Relaxed surfaces of NbCoSn (F-43m)

Miller indices refer to the conventional cell with roughly a = 5.9 Å. A slab's termination, or an adsorbate's site, needn't be the most stable one. Unless it was free, the lattice is the bulk crystal's, which may come from another functional.

A (100) slab with N added as an adsorbate (6 Co, 1 N, 6 Nb and 6 Sn atoms), relaxed in RPBE with the first 11 atoms held:
19
Lattice="6.0069 0 0 0 6.0069 0 0 0 23.7904" pbc="T T F"
Co 1.502 4.505 6.255
Sn 3.281 0.284 7.424
Sn 5.729 2.719 7.424
Nb 2.683 3.327 7.852
Nb 0.32 5.684 7.852
Co 1.502 1.502 9.137
Co 4.505 4.505 9.107
Nb 2.929 0 10.645
Sn 5.932 0 10.645
Nb 0.075 3.003 10.645
Sn 3.079 3.003 10.645
Co 4.494 1.541 12.19
Co 1.541 4.491 12.171
Nb 3.183 3.17 13.606
Sn 2.878 0.152 13.693
Sn 0.161 2.872 13.691
Nb 5.874 5.867 13.651
N 4.49 4.48 14.33
Co 1.134 1.129 15.095

A (100) slab with N added as an adsorbate (6 Co, 1 N, 6 Nb and 6 Sn atoms), relaxed in RPBE with the first 11 atoms held:
19
Lattice="6.0069 0 0 0 6.0069 0 0 0 23.7904" pbc="T T F"
Co 1.502 4.505 6.255
Sn 3.281 0.284 7.424
Sn 5.729 2.719 7.424
Nb 2.683 3.327 7.852
Nb 0.32 5.684 7.852
Co 1.502 1.502 9.137
Co 4.505 4.505 9.107
Nb 2.929 0 10.645
Sn 5.932 0 10.645
Nb 0.075 3.003 10.645
Sn 3.079 3.003 10.645
Co 4.505 1.502 12.188
Co 1.502 4.505 12.171
Sn 2.911 0.089 13.659
Sn 0.092 2.915 13.659
Nb 3.107 3.102 13.654
Nb 5.904 5.908 13.654
N 4.505 4.505 14.314
Co 1.502 1.502 15.034

A (100) slab with N added as an adsorbate (6 Co, 1 N, 6 Nb and 6 Sn atoms), relaxed in RPBE with the first 11 atoms held:
19
Lattice="6.0069 0 0 0 6.0069 0 0 0 23.7904" pbc="T T F"
Co 1.502 4.505 6.255
Sn 3.281 0.284 7.424
Sn 5.729 2.719 7.424
Nb 2.683 3.327 7.852
Nb 0.32 5.684 7.852
Co 1.502 1.502 9.137
Co 4.505 4.505 9.107
Nb 2.929 0 10.645
Sn 5.932 0 10.645
Nb 0.075 3.003 10.645
Sn 3.079 3.003 10.645
Co 1.521 4.461 12.126
Co 4.463 1.515 12.153
Nb 3.002 2.992 13.598
Sn 5.968 3.01 13.704
Sn 3.014 5.958 13.706
Nb 5.889 5.882 13.788
Co 1.533 1.528 14.981
N 0.341 0.325 15.512

A (100) slab (6 Co, 6 Nb and 6 Sn atoms), relaxed in RPBE with the first 11 atoms held:
18
Lattice="6.0069 0 0 0 6.0069 0 0 0 23.7904" pbc="T T F"
Co 1.502 4.505 6.255
Sn 3.281 0.284 7.424
Sn 5.729 2.719 7.424
Nb 2.683 3.327 7.852
Nb 0.32 5.684 7.852
Co 1.502 1.502 9.137
Co 4.505 4.505 9.107
Nb 2.929 0 10.645
Sn 5.932 0 10.645
Nb 0.075 3.003 10.645
Sn 3.079 3.003 10.645
Co 4.505 1.501 12.184
Co 1.501 4.505 12.153
Nb 0.32 0.323 13.439
Nb 2.681 2.678 13.439
Sn 5.729 3.287 13.865
Sn 3.281 5.721 13.865
Co 1.503 1.502 15.037

A (110) slab (4 Co, 4 Nb and 4 Sn atoms), relaxed in RPBE:
12
Lattice="4.2475 0 0 0 6.0069 0 0 0 21.1513" pbc="T T F"
Sn 0 3.093 7.151
Nb 0 0.027 7.556
Co 2.124 1.456 7.561
Nb 2.124 2.965 9.396
Co 0 4.517 9.443
Sn 2.124 5.962 9.632
Sn 0 2.959 11.519
Co 2.124 1.514 11.708
Nb 0 5.968 11.755
Nb 2.124 3.031 13.595
Co 0 4.46 13.59
Sn 2.124 0.09 14.001

A (110) slab with N added as an adsorbate (8 Co, 1 N, 8 Nb and 8 Sn atoms), relaxed in RPBE with the first 12 atoms held:
25
Lattice="4.2475 6.0069 0 -4.2475 6.0069 0 0 0 21.1513" pbc="T T F"
Sn 0 3.093 5.901
Sn 0 9.1 5.901
Nb 0 0.027 6.306
Nb 0 6.034 6.306
Co -2.124 7.463 6.311
Co 2.124 7.463 6.311
Nb -2.124 8.972 8.146
Nb 2.124 8.972 8.146
Co 0 4.517 8.193
Co 0 10.524 8.193
Sn -2.124 5.962 8.382
Sn 2.124 5.962 8.382
Sn 0 3.004 10.209
Sn 0 9.002 10.374
Nb 0 6.055 10.462
Co -2.164 7.509 10.468
Co 2.164 7.509 10.468
Nb 0 11.978 10.546
Co 0 4.534 12.342
Nb -1.907 2.812 12.484
Nb 1.907 2.812 12.484
Co 0 10.478 12.461
Sn -2.112 5.905 12.686
Sn 2.112 5.905 12.686
N 0 2.795 13.097
